Relaxed surfaces of LaPdPt2 (R-3m)

Miller indices refer to the conventional cell with roughly a = 5.4 Å, c = 26.6 Å. A slab's termination, or an adsorbate's site, needn't be the most stable one. Unless it was free, the lattice is the bulk crystal's, which may come from another functional.

A (0001) slab (12 La, 12 Pd and 24 Pt atoms), relaxed in PBEsol:
48
Lattice="5.3952 0 0 0 9.3447 0 0 0 33.5044" pbc="T T F"
Pd 0 9.296 7.879
La 2.698 1.478 8.569
La 0 6.27 8.643
Pt 0 1.573 10.038
Pt 1.349 3.896 10.007
Pt 4.046 3.896 10.007
Pt 2.698 6.215 10.051
Pt 1.359 8.544 10.092
Pt 4.036 8.544 10.092
Pd 0 0.019 12.323
La 2.698 1.559 12.281
Pd 0 3.099 12.265
Pd 2.698 4.655 12.277
La 0 6.225 12.315
Pd 2.698 7.792 12.309
Pt 0 1.549 14.547
Pt 1.357 3.901 14.521
Pt 4.038 3.901 14.521
Pt 2.698 6.212 14.539
Pt 1.338 8.567 14.558
Pt 4.057 8.567 14.558
La 2.698 1.561 15.999
La 0 6.227 16.01
Pd 0 3.131 16.741
Pd 2.698 7.772 16.763
La 2.698 4.675 17.494
La 0 9.342 17.505
Pt 1.359 2.335 18.946
Pt 4.036 2.335 18.946
Pt 2.698 0.008 18.957
Pt 0 4.69 18.966
Pt 1.341 7.002 18.983
Pt 4.055 7.002 18.983
Pd 2.698 1.538 21.181
Pd 0 3.11 21.196
La 2.698 4.677 21.189
Pd 0 6.247 21.227
Pd 2.698 7.803 21.239
La 0 9.343 21.223
Pt 1.339 2.359 23.413
Pt 4.056 2.359 23.413
Pt 0 4.687 23.454
Pt 1.349 7.006 23.497
Pt 4.047 7.006 23.497
Pt 2.698 9.329 23.466
La 0 0.08 24.936
La 2.698 4.632 24.861
Pd 2.698 1.607 25.625

A (0001) slab (6 La, 6 Pd and 12 Pt atoms), relaxed in PBEsol with the first 12 atoms held:
24
Lattice="5.3952 0 0 -2.6976 4.6724 0 0 0 32.7618" pbc="T T F"
Pd 0 0 12.295
La 2.698 1.557 12.286
Pd 0 3.115 12.277
Pt 0 1.547 14.537
Pt -1.358 3.899 14.537
Pt 1.358 3.899 14.537
La 2.698 1.557 16.01
Pd 0 3.115 16.752
La 0 0 17.495
Pt 2.698 0.01 18.968
Pt 1.358 2.331 18.968
Pt 4.038 2.331 18.968
Pd 0 0 7.866
La 2.698 1.557 8.511
Pt 0 1.57 10.051
Pt -1.338 3.887 10.051
Pt 1.338 3.887 10.051
La 0 0 21.143
Pd 2.698 1.557 21.214
Pd 0 3.115 21.223
Pt 2.698 0 23.469
Pt -1.349 2.336 23.469
Pt 1.349 2.336 23.469
La 0 0 24.776

A (10-11) slab (18 La, 18 Pd and 36 Pt atoms), relaxed in PBEsol:
72
Lattice="9.4598 0 0 3.077 10.3423 0 0 0 29.4488" pbc="T T F"
Pt 8.089 2.757 8.195
Pt 9.916 8.788 8.194
La 0.012 0.012 8.339
La 5.782 1.101 8.344
La 7.434 6.241 8.55
Pd 1.078 2.555 9.481
Pd 2.63 7.635 9.523
Pt 5.234 8.27 9.718
Pt 2.872 0.58 9.765
Pt 3.67 3.07 9.845
Pt 4.524 5.76 9.811
Pd 6.256 3.737 10.009
Pd 7.808 8.981 9.963
Pt 8.812 4.44 10.422
Pt 9.583 7.01 10.428
Pt 8.097 1.829 10.645
Pt 10.386 9.584 10.638
Pd 2.005 5.05 10.708
Pd 3.613 10.157 11.047
La 5.059 1.305 11.769
La 6.585 6.488 11.819
Pt 6.053 9.423 12.037
Pt 4.467 4.333 12.053
La 1.575 2.397 12.439
La 3.083 7.471 12.465
Pt 9.654 5.576 12.725
Pt 8.104 0.406 12.867
La 7.462 3.423 13.062
La 9.011 8.565 13.06
Pd 2.569 4.857 13.924
Pd 4.131 10.036 13.945
Pt 3.659 0.303 14.318
Pt 4.432 2.918 14.319
Pt 5.186 5.482 14.374
Pt 5.969 8.09 14.379
Pd 6.268 0.949 14.724
Pd 7.807 6.121 14.724
Pt 8.878 1.596 15.13
Pt 9.645 4.152 15.07
Pt 10.427 6.759 15.075
Pt 11.182 9.324 15.13
Pd 2.023 2.206 15.504
Pd 3.585 7.385 15.525
La 6.603 3.677 16.389
La 8.151 8.818 16.387
Pt 4.433 1.493 16.582
Pt 5.96 6.665 16.723
La 3.071 4.771 16.984
La 4.58 9.845 17.01
Pt 9.561 2.819 17.412
Pt 11.147 7.908 17.396
La 9.029 5.753 17.629
La 7.478 0.594 17.68
Pd 2.541 2.084 18.402
Pd 4.149 7.191 18.74
Pt 4.44 0.07 18.804
Pt 5.228 2.657 18.811
Pt 6.031 5.231 19.02
Pt 6.802 7.801 19.027
Pd 9.358 8.504 19.44
Pd 7.806 3.26 19.486
Pt 11.09 6.481 19.638
Pt 11.944 9.172 19.604
Pt 9.664 1.319 19.684
Pt 10.38 3.971 19.73
Pd 3.524 4.606 19.925
Pd 5.076 9.687 19.968
La 8.18 6.001 20.899
La 6.755 0.798 21.104
La 3.065 1.887 21.109
Pt 5.698 3.453 21.254
Pt 7.525 9.484 21.254

A (10-14) slab (9 La, 9 Pd and 18 Pt atoms), relaxed in PBEsol:
36
Lattice="5.3952 0 0 0 10.8901 0 0 0 26.7091" pbc="T T F"
La 0 7.434 7.939
Pt 0 4.563 8.349
Pd 0 1.921 8.353
Pt 1.345 10.477 9.004
Pt 4.05 10.477 9.004
Pd 2.698 8.229 9.329
La 2.698 3.169 9.461
Pt 1.341 6.06 10.156
Pt 4.054 6.06 10.156
Pt 0 1.061 10.818
Pd 0 3.821 10.941
La 0 8.644 11.168
La 2.698 10.76 11.626
Pt 2.698 7.403 12.036
Pd 2.698 4.628 12.095
Pt 1.355 2.358 12.789
Pt 4.04 2.358 12.789
Pd 0 0.099 13.355
La 0 5.544 13.355
Pt 1.355 8.731 13.92
Pt 4.04 8.731 13.92
Pd 2.698 6.461 14.614
Pt 2.698 3.686 14.673
La 2.698 0.329 15.084
La 0 2.445 15.541
Pd 0 7.267 15.768
Pt 0 10.027 15.891
Pt 1.341 5.029 16.553
Pt 4.054 5.029 16.553
La 2.698 7.92 17.248
Pd 2.698 2.86 17.381
Pt 1.345 0.612 17.705
Pt 4.05 0.612 17.705
Pt 0 6.525 18.36
Pd 0 9.167 18.357
La 0 3.655 18.77

A (01-15) slab (18 La, 18 Pd and 36 Pt atoms), relaxed in PBEsol with the first 26 atoms held:
72
Lattice="10.7904 0 0 2.6976 11.8502 0 0 0 26.2056" pbc="T T F"
La 5.395 8.78 11.342
La 10.79 8.78 11.342
Pt 1.34 5.545 11.628
Pt 4.055 5.545 11.628
Pt 6.735 5.545 11.628
Pt 9.45 5.545 11.628
La 2.698 2.903 12.417
La 8.093 2.903 12.417
Pd 2.698 7.763 12.522
Pd 8.093 7.763 12.522
Pt 2.698 10.47 12.829
Pt 8.093 10.47 12.829
Pd 5.395 1.319 13.103
Pd 10.79 1.319 13.103
Pt 5.395 4.019 13.377
Pt 10.79 4.019 13.377
Pd 5.395 6.726 13.684
Pd 10.79 6.726 13.684
La 5.395 11.586 13.789
La 10.79 11.586 13.789
Pt 4.038 8.944 14.578
Pt 6.753 8.944 14.578
Pt 9.433 8.944 14.578
Pt 12.148 8.944 14.578
La 2.698 5.709 14.864
La 8.093 5.709 14.864
La 2.707 11.383 8.221
Pt 4.08 8.625 8.297
Pt 6.687 8.561 8.343
Pt 9.501 8.574 8.343
Pt 12.112 8.634 8.29
La 5.436 6.085 8.747
La 10.752 6.116 8.721
Pd 5.432 10.846 9.04
Pd 10.763 10.862 9.032
Pt 2.554 1.746 9.373
Pt 8.221 1.778 9.393
Pd 2.734 4.329 9.583
Pd 8.064 4.373 9.563
Pt 2.694 6.999 9.851
Pt 8.098 7.062 9.926
La 5.39 2.602 10.073
Pd 8.091 9.852 10.211
La 10.793 2.823 10.284
Pd 2.696 9.662 10.353
Pt 1.358 0.121 11.076
Pt 9.437 0.129 11.067
Pt 4.024 0.195 11.076
Pt 6.77 0.191 11.076
Pt 4.021 2.448 15.129
Pt 6.766 2.444 15.13
Pt 1.353 2.51 15.138
Pt 9.433 2.518 15.13
Pd 10.792 4.827 15.853
La 2.695 11.666 15.921
Pd 5.397 4.637 15.995
La 5.401 0.037 16.132
Pt 5.39 7.427 16.279
Pt 10.794 7.49 16.354
Pd 5.424 10.116 16.643
Pd 10.754 10.16 16.623
Pt 2.569 0.86 16.813
Pt 8.237 0.893 16.833
Pd 2.725 3.627 17.173
Pd 8.056 3.643 17.166
La 2.736 8.373 17.485
La 8.052 8.404 17.459
Pt 1.376 5.855 17.915
Pt 3.987 5.915 17.863
Pt 6.801 5.928 17.863
Pt 9.408 5.864 17.909
La 10.781 3.106 17.984
